Relaxed structures from a DFT study of a Si dangling bond (backed by one Ge, one O and one Si) near the interface of HfO2/SiO2 on Si0.75Ge0.25(001) strained to Si

They can include metastable forms and reference structures, such as a clean host or a free molecule. Learned potentials proposed many of the starting structures, and made any amorphous part.

A reaction's end (Ge22H5Hf33O130Si100, charge +1), relaxed in HSE06:
290
Lattice="10.8885 0 0 0 10.8885 0 1.0626 -0.3853 38.1647" pbc="T T T"
O 2.838 2.761 0.127
Si 4.044 3.854 0.239
O 8.308 8.137 0.175
Si 9.476 9.265 0.216
Si 1.591 1.742 0.343
Si 1.996 7.061 0.298
Si 4.063 9.393 0.295
Si 7.202 6.981 0.416
Si 7.494 1.799 0.503
Si 9.128 3.564 0.51
Si 0.241 8.132 1.512
Si 8.511 0.047 1.645
Ge 2.821 0.055 1.563
Si 5.67 2.769 1.627
Si 3.065 5.506 1.643
Ge 5.579 8.177 1.642
Ge 0.056 2.747 1.779
Ge 8.294 5.385 1.754
Si 4.289 1.373 2.953
Ge 1.548 4.214 3
Si 9.806 6.787 2.971
Si 1.51 9.517 2.982
Ge 7.011 9.614 2.976
Si 6.903 4.087 3.149
Si 4.325 6.801 3.121
Si 9.755 1.287 3.187
Ge 8.394 8.156 4.35
Si 5.605 0.039 4.383
Ge 2.92 2.737 4.36
Si 8.335 2.709 4.433
Si 0.193 5.505 4.445
Si 2.903 8.198 4.375
Si 5.639 5.47 4.524
Si 0.248 10.838 4.478
Si 1.576 1.367 5.805
Si 6.965 1.365 5.76
Si 4.245 4.103 5.789
Si 9.722 4.091 5.78
Si 7.032 6.828 5.826
Si 1.559 6.854 5.761
Si 4.275 9.546 5.772
Si 9.73 9.515 5.778
Ge 8.345 -0.002 7.139
Ge 5.597 2.715 7.148
Si 2.955 0.044 7.164
Si 11.082 2.729 7.156
Ge 2.896 5.48 7.166
Si 8.398 5.468 7.169
Ge 11.059 8.147 7.175
Si 5.647 8.192 7.164
Si 9.724 1.368 8.525
Si 1.523 4.103 8.542
Ge 6.985 4.119 8.542
Si 4.312 6.819 8.546
Ge 1.558 9.575 8.544
Si 4.275 1.37 8.589
Si 9.712 6.79 8.595
Si 6.994 9.53 8.562
Si 5.673 0.023 9.927
Si 11.021 0.009 9.915
Ge 8.34 2.69 9.949
Si 2.925 2.798 9.893
Si 11.08 5.442 9.947
Si 5.622 5.467 9.95
Si 8.351 8.173 9.932
Ge 2.955 8.177 9.951
Si 1.543 1.402 11.138
Si 4.279 4.117 11.347
Si 9.69 4.106 11.283
Si 1.548 6.803 11.315
Si 6.978 6.833 11.291
Si 9.68 9.533 11.335
Si 4.365 9.557 11.286
Si 6.977 1.334 11.393
Ge 2.944 0.099 12.501
Ge 11.014 2.64 12.563
Si 5.618 2.726 12.737
Ge 8.303 5.435 12.704
Si 2.979 5.571 12.701
Si 11.103 8.191 12.663
Si 8.312 -0.054 12.774
Ge 5.675 8.189 12.751
Ge 1.622 4.052 13.892
Si 1.633 9.6 13.879
Si 4.27 1.32 14.064
Si 9.728 1.268 14.061
Si 9.687 6.937 14.07
Si 6.907 4.084 14.16
Si 4.231 6.932 14.199
Ge 7.016 9.522 14.354
Si 10.688 5.056 14.899
Si 0.516 0.16 15.306
Si 2.641 2.455 15.265
Si 8.573 2.856 15.287
Si 3.256 8.796 15.352
Si 5.049 10.431 15.401
Si 5.808 5.758 15.469
O 1.521 1.376 15.728
O 9.701 4.042 15.663
Si 8.206 7.846 15.67
O 7.058 6.723 15.888
H 2.174 5.8 16.407
O 3.074 3.258 16.592
O 8.115 2.129 16.661
O 11.174 10.244 16.712
H 5.289 -0.022 16.805
O 2.49 8.706 16.823
O 5.086 5.421 16.881
H 1.962 6.358 16.856
O 8.898 8.066 17.131
Si 1.279 9.385 17.691
O 6.447 3.546 17.991
O 10.128 5.902 18.033
Si 2.587 3.357 18.139
Si 7.826 2.713 18.152
O 1.058 3.942 18.195
Si 5.3 4.646 18.281
Si 9.822 7.47 18.344
O 11.243 8.236 18.344
O 9.201 3.499 18.547
O 2.679 1.89 18.765
O 3.811 4.215 18.787
Si 10.499 4.481 18.764
O 1.95 10.273 18.849
O 7.43 1.537 19.149
O 5.954 5.547 19.446
Si 2.06 0.753 19.718
O 9.057 7.667 19.773
O 0.56 1.269 20.066
O 6.656 10.079 20.128
O 10.675 4.731 20.328
Si 7.52 0.547 20.419
O 9.119 0.266 20.568
Si 6.383 5.181 20.972
O 2.926 0.563 21.051
Si 10.37 1.027 21.221
O 7.824 4.525 21.236
Si 9.217 7.965 21.372
Hf 5.996 8.801 21.469
O 5.275 4.157 21.594
O 6.379 6.657 21.655
O 10.381 8.932 21.723
O 7.078 1.194 21.815
O 3.248 5.754 21.827
Hf 9.715 4.459 21.987
O 4.151 8.223 22.013
O 10.021 2.415 22.051
O 9.329 6.565 22.232
O 7.869 8.549 22.169
O 2.859 3.14 22.338
O 1.559 7.697 22.306
Si 3.887 4.367 22.362
O 10.997 0.264 22.503
Si 3.021 7.187 22.525
O 5.409 10.258 22.746
Hf 3.143 1.031 22.969
O 11.28 4.797 23.296
Hf 0.694 9.225 23.281
O 2.585 9.948 23.445
Hf 7.58 6.634 23.485
Hf 6.579 0.842 23.708
O 4.899 1.942 23.748
O 1.572 1.812 23.872
O 3.838 4.605 24.012
O 6.472 5.013 23.982
Hf 10.428 1.535 24.125
O 8.856 4.856 24.091
O 8.402 1.979 24.168
O 3.355 7.215 24.196
O 5.883 7.613 24.191
Hf 1.841 3.824 24.337
Hf 4.439 9.191 24.295
O 11.458 7.822 24.811
Hf 10.422 6.026 24.888
O 8.727 7.434 24.939
O 10.639 10.604 24.899
Hf 5.043 5.92 25.15
O 6.212 10.15 25.066
O 3.705 0.333 25.216
Hf 7.496 3.606 25.177
O 11.004 3.065 25.419
O 1.376 5.481 25.607
O 6.576 1.674 25.701
Hf 4.54 2.189 25.883
O 2.712 2.999 26.048
O 5.583 4.008 26.084
Hf 2.152 7.311 26.169
O 3.706 8.77 26.186
O 6.697 6.263 26.485
O 3.752 6.025 26.664
O 8.605 9.759 26.683
O 9.788 5.99 26.762
Hf 6.82 -0.257 26.93
Hf 8.3 7.574 26.945
O 1.454 0.767 27.017
O 1.278 9.112 27.031
Hf 10.523 10.419 26.953
O 7.984 3.748 27.07
Hf 3.013 10.464 27.073
O 9.927 1.45 27.2
Hf 0.934 2.703 27.323
O 4.69 0.881 27.507
O 6.508 8.807 27.727
Hf 6.51 4.911 28.057
O 1.936 6.89 28.223
O 9.974 7.925 28.18
O 7.26 1.13 28.35
O 10.385 3.906 28.362
Hf 8.871 2.49 28.542
O 2.244 3.773 28.478
O 4.91 3.661 28.615
Hf 3.374 5.46 28.65
O 8.025 6.167 28.702
Hf 9.957 5.85 28.907
O 5.215 6.382 29.005
O 2.768 9.708 29.031
O 10.621 10.319 29.031
Hf 0.83 8.502 29.137
Hf 5.596 1.873 29.368
O 0.92 1.859 29.519
O 7.297 3.459 29.57
Hf 5.769 8.32 29.557
O 5.402 10.469 29.806
O 3.731 1.498 30.061
O 11.063 6.929 30.273
O 9.266 1.862 30.429
Hf 2.355 2.96 30.364
O 2.894 5.095 30.533
O 7.379 8.202 30.541
Hf 10.892 0.476 30.744
Hf 3.607 10.354 30.682
O 9.543 4.637 30.917
O 0.905 9.348 31.044
O 4.411 8.47 31.058
O 5.856 2.485 31.408
Hf 7.93 3.23 31.561
O 1.947 0.837 31.763
O 1.066 3.677 31.824
Si 10.585 4.485 32.13
Si 7.716 8.399 32.106
O 3.512 3.379 32.222
O 7.076 4.911 32.252
Hf 11.162 7.854 32.303
O 9.882 0.086 32.439
O 2.4 7.204 32.424
O 9.174 7.838 32.366
O 7.468 9.943 32.486
Hf 2.52 5.178 32.616
Si 4.83 2.589 32.675
O 7.819 1.698 32.8
O 11.244 5.801 32.776
O 6.51 7.58 32.922
O 3.217 9.831 32.861
O 4.251 1.113 33.047
Si 8.414 0.237 33.088
O 4.734 5.943 33.107
Hf 4.059 7.944 33.124
Si 2.745 0.464 33.151
O 9.779 3.574 33.241
Si 6.381 5.931 33.255
O 5.426 3.3 34.017
O 11.191 8.697 34.102
O 1.922 0.773 34.469
O 2.441 5.189 34.58
O 8.268 0.053 34.712
O 7.188 5.833 34.671
Si 9.986 3.417 34.897
O 3.423 7.597 34.983
O 11.51 2.869 35.25
O 8.801 2.483 35.436
O 9.63 4.889 35.446
O 9.267 7.445 35.423
O 3.488 2.514 35.51
Si 5.111 2.772 35.539
Si 10.762 8.117 35.532
Si 1.955 1.94 35.6
Si 8.488 6.042 35.628
Si 2.447 6.437 35.599
Si 7.809 1.225 35.718
O 6.199 1.552 35.671
O 11.833 6.968 35.899
O 5.439 3.756 36.804
O 10.81 9.186 36.79
O 1.863 1.243 37.061
O 2.852 5.862 37.073
O 7.87 5.974 37.13
O 8.112 0.766 37.23
H 5.781 9.585 37.259
H 10.69 3.62 37.361
O 4.004 7.92 37.997
